Relaxed structures: amorphous Zn36Mg27Sn22In15 oxide

A learned potential made each cell by melting and quenching, and DFT then relaxed it at 0 K.

A cell of the glass, with its volume free (In6Mg12O57Sn10Zn16), relaxed in r2SCAN+rVV10:
101
Lattice="10.777 0 0 0 10.777 0 0 0 10.777" pbc="T T T"
O 10.018 6.216 0.002
O 7.482 6.823 0.073
O 6.782 3.508 0.213
Zn 4.747 10.139 0.213
O 4.999 1.21 0.519
O 9.749 2.997 0.6
Mg 3.299 5.358 0.561
O 6.514 9.392 0.596
O 4.011 3.631 0.981
O 5.013 6.114 0.968
O 1.484 5.582 1.07
O 3.801 8.594 1.12
Sn 0.398 7.401 1.195
O 1.647 1.074 1.261
O 8.109 0.944 1.539
Mg 8.192 9.812 1.519
O 9.504 8.479 1.645
Zn 8.559 6.455 1.66
In 5.801 7.836 1.889
In 3.6 1.857 2.037
In 5.929 4.458 1.95
Zn 6.266 0.604 2.277
Sn 8.902 2.537 2.378
Zn 0.638 4.644 2.54
O 1.278 8.257 2.788
O 5.661 2.345 2.916
O 10.199 6.243 2.867
O 7.031 6.5 2.946
Sn 3.078 9.087 2.937
O 7.783 4.095 3.014
O 4.361 10.726 2.969
O 0.012 2.736 3.116
Zn 0.898 0.863 3.15
O 7.133 9.76 3.277
Mg 10.058 8.508 3.51
O 4.532 7.947 3.747
O 2.794 2.198 3.973
O 4.96 4.541 4.048
O 10.285 10.425 3.962
O 8.278 1.933 4.323
O 1.5 4.817 4.284
O 2.179 10.34 4.299
Zn 8.441 0.032 4.441
Sn 6.566 3.043 4.564
Zn 3.173 4.012 4.66
Zn 5.161 6.3 4.714
In 8.087 5.996 4.831
Mg 0.289 6.292 4.84
Mg 6.151 9.117 4.869
In 3.847 0.707 5.038
Zn 0.301 3.297 4.964
O 9.372 7.651 5.152
Zn 0.754 9.714 5.423
O 9.869 4.839 5.561
O 6.569 7.351 5.572
O 1.298 7.761 5.603
O 5.723 1.558 5.727
O 7.074 4.39 5.918
Zn 3.108 7.811 6.079
O 4.514 9.414 6.063
O 7.568 10.229 6.139
O 4.18 6.245 6.631
O 0.23 2.275 6.691
O 2.668 3.776 6.68
Zn 8.823 8.749 6.709
O 3.008 0.773 7.022
O 10.572 9.72 7.063
Mg 5.733 7.34 7.303
Sn 6.893 0.967 7.371
In 10.165 4.228 7.504
Zn 0.678 8.018 7.618
Mg 10.216 0.655 7.854
Sn 1.92 2.24 7.911
Mg 6.84 4.391 7.881
O 2.566 8.483 7.903
Sn 3.939 9.97 7.939
Sn 3.502 4.937 8.05
O 7.046 6.313 8.199
O 10.574 6.357 8.178
O 6.134 2.561 8.32
O 8.546 1.395 8.431
O 5.819 10.52 8.502
O 8.505 8.548 8.652
O 8.624 4.404 8.816
O 0.798 3.7 9.036
O 5.167 4.764 9.087
O 5.031 8.028 9.053
O 0.835 1.007 9.213
O 3.309 2.966 9.163
Sn 8.737 6.591 9.247
O 2.695 6.032 9.509
Zn 6.82 9.021 9.459
Mg 0.798 5.494 9.827
Mg 3.05 8.069 9.845
O 3.29 10.232 9.774
Mg 5.855 6.365 9.941
Zn 8.364 2.808 9.988
Sn 5.122 2.825 10.078
O 1.198 8.509 10.521
Zn 1.517 10.437 10.539
Mg 0.639 2.349 10.676

A cell of the glass, with its volume free (In8Mg12O58Sn9Zn16), relaxed in r2SCAN+rVV10:
103
Lattice="10.8577 0 0 0 10.8577 0 0 0 10.8577" pbc="T T T"
Sn 9.079 5.914 0.116
Zn 8.994 9.13 0.06
Zn 4.482 5.932 0.336
O 10.594 1.07 0.579
O 2.463 10.846 0.603
O 1.97 2.951 0.817
In 4.212 9.244 0.881
O 4.89 0.39 1.057
O 7.878 4.749 1.301
O 10.629 9.307 1.309
O 5.277 7.436 1.376
O 7.719 9.745 1.486
Sn 6.74 0.65 1.703
Zn 7.251 7.777 1.665
O 6.4 2.718 1.795
O 1.595 6.727 1.899
O 9.29 6.91 1.883
Zn 0.593 2.008 1.985
O 4.078 4.956 1.974
In 1.925 4.642 2.126
Mg 3.213 0.455 2.412
In 8.701 3.369 2.613
Mg 0.043 7.824 2.57
Zn 9.436 10.253 2.616
O 8.621 1.204 2.698
Zn 4.813 3.364 2.815
O 10.755 3.655 2.846
O 3.58 9.404 2.848
Mg 5.354 6.292 3.15
Zn 2.825 7.649 3.061
O 1.38 0.894 3.37
O 6.298 0.253 3.646
O 3.986 1.836 3.592
O 6.91 7.503 3.582
O 9.837 8.88 3.913
Zn 8.733 7.122 4.035
O 2.251 4.156 4.132
O 5.474 4.561 4.301
Zn 6.581 9.269 4.273
O 3.984 6.857 4.48
O 1.658 8.338 4.537
O 8.515 3.17 4.697
Zn 1.22 10.238 4.724
Sn 2.348 2.093 4.813
In 7.895 1.147 4.888
Mg 10.556 3.968 4.937
O 10.101 5.977 4.87
Mg 4.881 0.597 5.061
Sn 3.763 5.032 5.424
Mg 3.56 8.722 5.373
O 2.932 0.228 5.517
Zn 6.661 3.732 5.566
Zn 1.044 6.836 5.569
O 7.967 10.162 5.668
O 5.273 9.551 5.761
O 0.713 2.492 5.95
Mg 9.603 9.151 5.877
O 6.209 1.835 6.097
O 3.405 3.113 6.187
O 8.192 7.641 6.195
O 0.198 10.375 6.425
O 2.248 5.713 6.554
O 7.767 4.752 6.823
Mg 6.774 8.821 6.834
Sn 9.371 6.248 6.888
O 10.752 7.709 6.995
O 10.559 4.624 7.051
O 4.97 4.827 7.115
Zn 1.636 3.969 7.28
O 3.129 8.623 7.317
Mg 0.478 1.176 7.434
In 1.193 9.114 7.84
O 8.621 1.56 7.947
Mg 4.347 3.056 7.89
In 9.144 3.591 8.12
O 5.898 7.301 8.081
Mg 4.393 10 8.094
In 6.588 1.114 8.151
Sn 6.466 5.418 8.279
O 6.481 9.945 8.389
O 4.434 1.098 8.53
Zn 3.773 7.269 8.55
O 6.262 3.183 8.837
O 1.55 0.179 8.892
O 10.836 2.442 8.92
O 2.605 3.258 8.9
O 8.629 5.73 8.897
Mg 6.335 8.429 9.62
O 9.761 10.264 9.572
O 1.084 8.442 9.83
O 4.414 8.88 9.778
Sn 9.328 1.365 9.922
O 3.121 6.119 9.893
In 2.957 1.458 9.995
Zn 1.035 3.715 10.06
O 8.817 3.389 10.242
O 6.093 5.255 10.275
O 7.377 1.261 10.632
O 7.879 7.614 10.577
O 0.139 5.355 10.666
Zn 1.507 6.784 10.67
Sn 0.73 10.238 10.674
Sn 6.865 3.428 10.794

A cell of the glass, with its volume free (In6Mg12O57Sn10Zn16), relaxed in r2SCAN+rVV10:
101
Lattice="10.6799 0 0 0 10.6799 0 0 0 10.6799" pbc="T T T"
O 10.418 4.468 0.061
Zn 6.358 4.947 0.139
Mg 3.886 2.019 0.217
O 4.668 5.93 0.195
Zn 4.298 7.856 0.153
In 6.645 10.298 0.285
O 2.903 3.773 0.472
Mg 1.458 10.172 0.744
Zn 1.094 3.367 0.846
O 5.476 3.256 1.011
O 7.632 6.093 1.06
O 10.115 7.172 1.332
O 2.747 8.663 1.27
O 5.622 8.678 1.331
O 2.976 0.7 1.395
Sn 9.697 1.434 1.36
O 8.576 3.3 1.6
Sn 9.484 5.216 1.614
In 1.636 6.904 1.684
O 10.516 10.331 1.796
Zn 4.108 4.517 1.944
O 5.998 0.618 2.062
Sn 6.834 2.522 2.278
In 4.113 9.9 2.344
Zn 6.982 7.406 2.449
O 0.752 5.185 2.65
O 0.404 2.326 2.659
O 8.324 1.206 3.021
Zn 2.196 1.547 2.98
O 3.403 6.012 2.999
O 8.036 8.993 2.992
O 3.284 3.096 3.334
O 8.906 5.614 3.502
O 1.114 7.996 3.52
In 10.066 9.281 3.476
O 6.297 3.831 3.657
Sn 6.946 10.447 3.805
Mg 2.258 4.618 3.983
O 5.213 9.315 4.071
Zn 9.875 2.014 4.179
O 6.389 6.556 4.155
Mg 4.572 7.109 4.206
O 2.832 10.613 4.292
In 10.613 6.368 4.376
O 5.821 1.384 4.65
Zn 4.698 3.011 4.655
O 10.604 0.269 4.816
Sn 7.517 5.016 4.786
Zn 2.311 8.728 4.843
O 8.868 3.206 5.236
O 9.996 8.16 5.327
Mg 4.556 0.03 5.426
O 1.021 5.039 5.499
O 7.821 0.099 5.567
O 3.404 7.488 5.741
Zn 1.637 0.54 5.756
O 3.682 4.212 5.924
Mg 7.268 2.108 5.969
O 8.732 5.939 6.24
Zn 10.498 3.677 6.408
O 6.692 4.082 6.434
Zn 9.58 10.664 6.415
O 1.249 2.235 6.623
Mg 2.232 6.046 6.731
O 4.116 1.412 6.803
O 5.268 9.665 7.073
Zn 5.04 5.073 7.151
Sn 9.58 7.547 7.179
Sn 2.96 2.959 7.421
O 2.152 10.138 7.352
Zn 7.076 10.256 7.371
Mg 4.765 7.781 7.563
O 8.803 9.277 7.635
O 0.757 7.044 7.69
O 7.186 1.498 7.84
O 6.312 6.453 7.763
Sn 7.837 5.132 7.971
O 9.768 0.945 8.095
O 9.539 3.966 8.054
O 3.627 6.289 8.069
O 1.808 4.378 8.345
Sn 3.96 10.642 8.336
In 0.98 0.844 8.732
O 4.466 3.718 8.651
Zn 5.919 2.446 8.878
O 9.078 6.525 8.916
Mg 8.689 2.359 8.981
Mg 1.796 8.192 8.969
O 2.859 1.574 9.127
Mg 0.155 5.349 9.065
O 3.762 8.794 9.171
O 7.224 3.883 9.443
Mg 9.329 10.101 9.429
Sn 3.212 5.164 9.677
O 0.621 9.627 9.707
O 5.212 0.743 9.832
O 7.872 9.009 10.076
O 1.821 6.531 10.257
O 8.354 1.003 10.589
O 0.488 1.659 10.676
Zn 8.725 7.477 10.676

A cell of the glass, with its volume free (In6Mg12O57Sn10Zn16), relaxed in r2SCAN+rVV10:
101
Lattice="10.6163 0 0 0 10.6163 0 0 0 10.6163" pbc="T T T"
O 8.665 1.97 0.192
Mg 2.589 9.594 0.228
O 6.604 0.063 0.31
O 0.531 4.305 0.43
Zn 3.963 6.902 0.433
Sn 10.087 7.878 0.387
O 5.58 3.021 0.51
O 3.692 0.541 0.636
O 9.067 6.147 0.741
Sn 10.515 2.376 0.932
Sn 8.574 10.553 0.937
O 1.231 8.376 1.119
O 5.708 6.126 1.263
O 2.714 3.23 1.488
Mg 4.983 9.937 1.528
O 10.614 0.48 1.561
Mg 6.849 2.192 1.699
In 4.501 4.463 1.672
Sn 7.128 7.444 1.759
O 8.926 8.703 1.926
O 2.849 6.052 1.97
Zn 3.319 1.433 2.244
Mg 1.423 4.623 2.352
Mg 9.156 5.11 2.443
O 8.081 0.924 2.642
O 10.379 3.313 2.744
O 3.351 9.065 2.663
O 7.625 3.764 2.84
Sn 1.9 7.612 2.849
O 6.143 8.893 2.785
O 5.379 1.153 2.921
O 0.186 6.283 3.179
O 7.957 6.509 3.321
Zn 0.666 0.041 3.356
O 4.941 4.3 3.713
O 2.207 1.243 3.783
Mg 6.941 10.493 3.831
Mg 9.447 7.855 3.864
O 0.677 8.81 4.042
In 8.706 2.55 4.115
Zn 6.678 5.221 4.076
Zn 5.099 2.451 4.244
O 1.887 4.296 4.264
In 4.475 8.613 4.347
O 2.894 7.103 4.623
O 10.218 1.141 4.723
Mg 1.008 2.62 4.661
Zn 3.496 5.2 4.693
O 8.418 9.301 4.798
Zn 0.545 5.453 5.029
O 5.699 7.033 5.264
O 5.846 9.81 5.428
O 7.565 1.281 5.478
Zn 2.888 0.881 5.616
O 9.885 3.986 5.551
O 7.134 4.27 5.75
O 4.715 1.883 6.04
O 8.657 6.928 5.987
In 1.672 8.328 5.969
O 3.227 9.673 5.961
Sn 9.228 0.108 6.143
Sn 7.119 8.286 6.096
O 1.688 2.143 6.486
O 4.121 4.64 6.479
O 0.648 6.584 6.6
Sn 8.626 4.974 6.833
Sn 6.118 0.623 6.902
Zn 5.787 3.56 6.929
O 0.008 9.406 6.856
Zn 3.034 3.252 7.233
In 4.811 6.453 7.2
O 7.743 9.886 7.355
O 3.097 7.49 7.652
O 9.726 1.195 7.795
Mg 0.315 2.791 7.772
In 9.847 7.761 7.767
O 6.178 7.872 7.89
Zn 3.438 9.46 8.057
O 6.529 2.158 8.197
O 1.545 4.321 8.346
O 6.142 5.128 8.323
Zn 1.84 6.211 8.294
O 9.303 3.812 8.377
O 5.025 10.509 8.423
O 8.667 6.23 8.463
Zn 0.341 0.102 8.898
Zn 8.329 2.161 8.864
O 3.789 2.691 8.99
O 1.887 9.737 9.069
Zn 6.971 6.544 9.328
O 0.344 6.944 9.415
Zn 5.245 4.031 9.545
Mg 6.045 9.19 9.528
Mg 9.898 5.2 9.745
O 0.904 2.008 9.8
Mg 4.954 1.326 9.939
O 9.574 9.577 9.987
Sn 2.305 3.562 10.089
O 3.649 5.158 10.162
O 7.282 7.994 10.476
O 4.372 8.643 10.558

A cell of the glass, with its volume free (In6Mg12O57Sn10Zn16), relaxed in r2SCAN+rVV10:
101
Lattice="10.7291 0 0 0 10.7291 0 0 0 10.7291" pbc="T T T"
O 5.74 0.145 0.081
O 7.226 3.078 0.14
O 9.567 4.898 0.128
O 5.442 7.545 0.212
Sn 3.654 0.334 0.486
Zn 6.522 9.121 0.774
Zn 6.232 5.774 0.893
Zn 3.982 3.865 0.952
In 9.343 7.051 0.985
O 8.849 1.154 1.055
Mg 6.83 1.406 1.06
Sn 8.978 3.185 1.084
O 0.325 2.934 1.169
O 1.602 10.649 1.164
Mg 3.954 8.079 1.327
O 2.012 7.905 1.435
Zn 10.666 0.775 1.46
O 3.97 1.971 1.542
O 5.392 4.574 2.096
O 7.653 6.466 2.141
O 10.055 8.736 2.123
O 4.102 9.961 2.212
O 2.729 4.406 2.396
Zn 0.829 4.378 2.519
O 10.474 5.935 2.654
O 6.867 9.254 2.697
Mg 2.219 9.848 2.859
O 6.633 1.587 2.984
O 4.554 7.278 2.988
Zn 0.788 7.515 2.991
O 8.72 3.498 3.075
In 2.937 2.444 3.261
O 10.029 0.788 3.53
Mg 4.162 5.42 3.461
Zn 5.536 10.672 3.469
Zn 6.086 3.559 3.585
Zn 8.725 5.495 3.56
In 8.861 9.545 3.555
Sn 6.453 7.395 3.693
O 2.354 0.65 4.139
Sn 8.269 1.766 4.231
O 1.752 8.579 4.23
O 1.18 3.307 4.449
O 6.265 5.503 4.541
O 8.367 7.71 4.521
O 4.284 3.207 4.629
Mg 3.604 8.01 4.854
In 0.625 1.298 5.112
O 7.972 10.686 5.065
O 3.462 6.066 5.224
O 7.031 2.927 5.321
O 5.58 8.197 5.317
O 5.292 0.35 5.386
O 9.034 5.28 5.467
Mg 10.556 4.171 5.658
Zn 3.451 0.291 5.862
O 9.642 2.367 5.929
In 2.847 4.19 5.926
Mg 1.244 8.977 6.133
Zn 5.449 2.174 6.16
Zn 7.298 4.628 6.213
Zn 5.125 6.261 6.34
Mg 6.588 9.623 6.26
Sn 8.875 7.103 6.423
O 0.134 7.481 6.421
O 3.12 9.26 6.475
O 0.446 -0.001 6.747
O 2.523 1.845 6.923
O 1.131 4.815 6.882
O 7.012 6.422 7.177
O 8.329 8.829 7.229
O 4.392 4.196 7.299
Sn 8.961 2.064 7.808
O 7.878 3.672 8.009
O 5.627 1.87 8.108
Sn 0.799 6.402 8.082
O 9.563 6.16 8.155
O 4.482 6.874 8.212
Mg 3.718 8.693 8.243
O 5.732 9.256 8.172
Sn 1.295 0.941 8.341
Mg 3.838 2.568 8.42
O 8.208 0.483 8.626
O 1.84 8.016 8.603
O 10.7 2.444 8.766
Mg 6.248 0.248 8.92
Zn 3.648 5.319 8.918
Sn 6.306 7.424 8.981
In 9.26 9.335 8.981
Mg 6.215 3.594 9.225
Zn 8.506 5.1 9.245
O 1.74 5.278 9.514
O 0.331 10.332 9.509
O 2.826 1.31 9.574
O 6.718 5.562 9.749
O 4.349 3.817 9.883
O 10.434 7.805 10.127
Zn 0.656 3.916 10.213
O 7.81 8.367 10.18
O 3.369 9.34 10.199
Sn 1.395 8.837 10.502

A cell of the glass, with its volume free (In8Mg11O56Sn9Zn15), relaxed in r2SCAN+rVV10:
99
Lattice="10.6898 0 0 0 10.6898 0 0 0 10.6898" pbc="T T T"
Zn 6.915 7.75 0.327
O 4.661 4.976 0.366
Sn 6.203 1.335 0.585
In 9.824 5.529 0.585
O 7.647 5.901 0.716
Mg 4.031 9.497 0.689
O 2.294 3.653 0.822
O 1.408 6.346 0.86
O 9.662 9.049 0.948
O 9.989 3.449 0.976
In 0.864 9.765 1.12
O 4.669 2.461 1.463
In 1.258 2.149 1.686
O 2.487 0.328 1.768
O 7.341 2.343 1.893
O 5.658 0.019 2.156
Mg 3.642 4.292 2.274
O 7.156 7.982 2.357
O 9.755 6.402 2.524
O 10.34 1.183 2.607
Mg 9.18 8.338 2.645
O 3.91 8.619 2.59
Sn 9.121 2.779 2.74
Mg 6.992 5.974 2.67
Sn 1.11 6.553 2.849
O 0.987 8.511 2.774
In 4.015 1.155 3.086
Zn 6.191 3.447 3.118
O 5.274 5.139 3.114
Sn 5.729 9.044 3.247
O 2.619 2.696 3.372
O 8.033 4.361 3.372
O 2.579 5.465 3.591
O 10.631 4.029 3.672
Mg 2.403 9.117 3.925
Zn 10.057 0.238 4.289
O 9.006 9.235 4.319
O 5.433 2.215 4.422
Sn 9.389 5.422 4.546
Mg 4.275 6.189 4.519
O 8.57 1.741 4.582
O 3.62 10.5 4.736
O 0.202 6.772 4.803
In 1.65 3.726 4.906
O 5.531 7.788 4.887
O 7.688 6.313 5.049
O 6.326 10.09 5.003
O 0.914 9.945 5.074
O 3.004 7.757 5.432
Zn 7.572 8.265 5.359
O 0.347 1.889 5.543
Sn 6.827 1.264 5.569
Zn 10.289 8.694 5.831
In 2.035 0.666 6.036
O 4.797 4.934 6.02
Mg 4.654 2.984 6.111
Sn 4.408 9.107 6.074
O 2.807 2.54 6.347
O 9.696 4.514 6.314
Zn 1.46 6.807 6.364
Sn 9.411 2.497 6.498
O 7.361 3.22 6.511
Zn 6.731 5.216 6.465
O 1.822 4.957 6.601
O 8.628 8.48 6.95
O 5.511 1.474 7.137
O 8.202 0.854 7.167
Zn 3.648 5.506 7.422
O 3.062 10.103 7.414
O 0.527 8.077 7.534
O 5.607 9.292 7.669
Mg 1.825 3.356 7.923
Zn 7.537 9.766 7.899
O 10.566 2.786 8.23
Zn 9.611 4.7 8.25
Mg 7.06 2.242 8.346
O 6.325 5.979 8.269
Mg 4.49 0.425 8.421
O 3.433 7.19 8.414
Zn 2.092 8.638 8.44
Zn 9.424 7.707 8.53
Zn 5.421 7.652 8.734
O 3.021 1.842 9.015
O 2.999 4.554 9.003
O 8.241 3.677 9.218
O 10.051 6.133 9.357
O 7.864 8.676 9.551
Zn 1.909 0.557 9.726
O 5.738 2.808 9.731
Mg 9.588 2.325 10.009
In 6.61 4.812 9.973
O 7.89 1.068 10.075
O 5.035 0.11 10.244
O 2.269 9.371 10.244
Sn 3.813 3.227 10.3
In 3.211 6.367 10.398
Zn 8.711 10.155 10.545
O 0.271 0.892 10.608
O 4.959 7.824 10.65
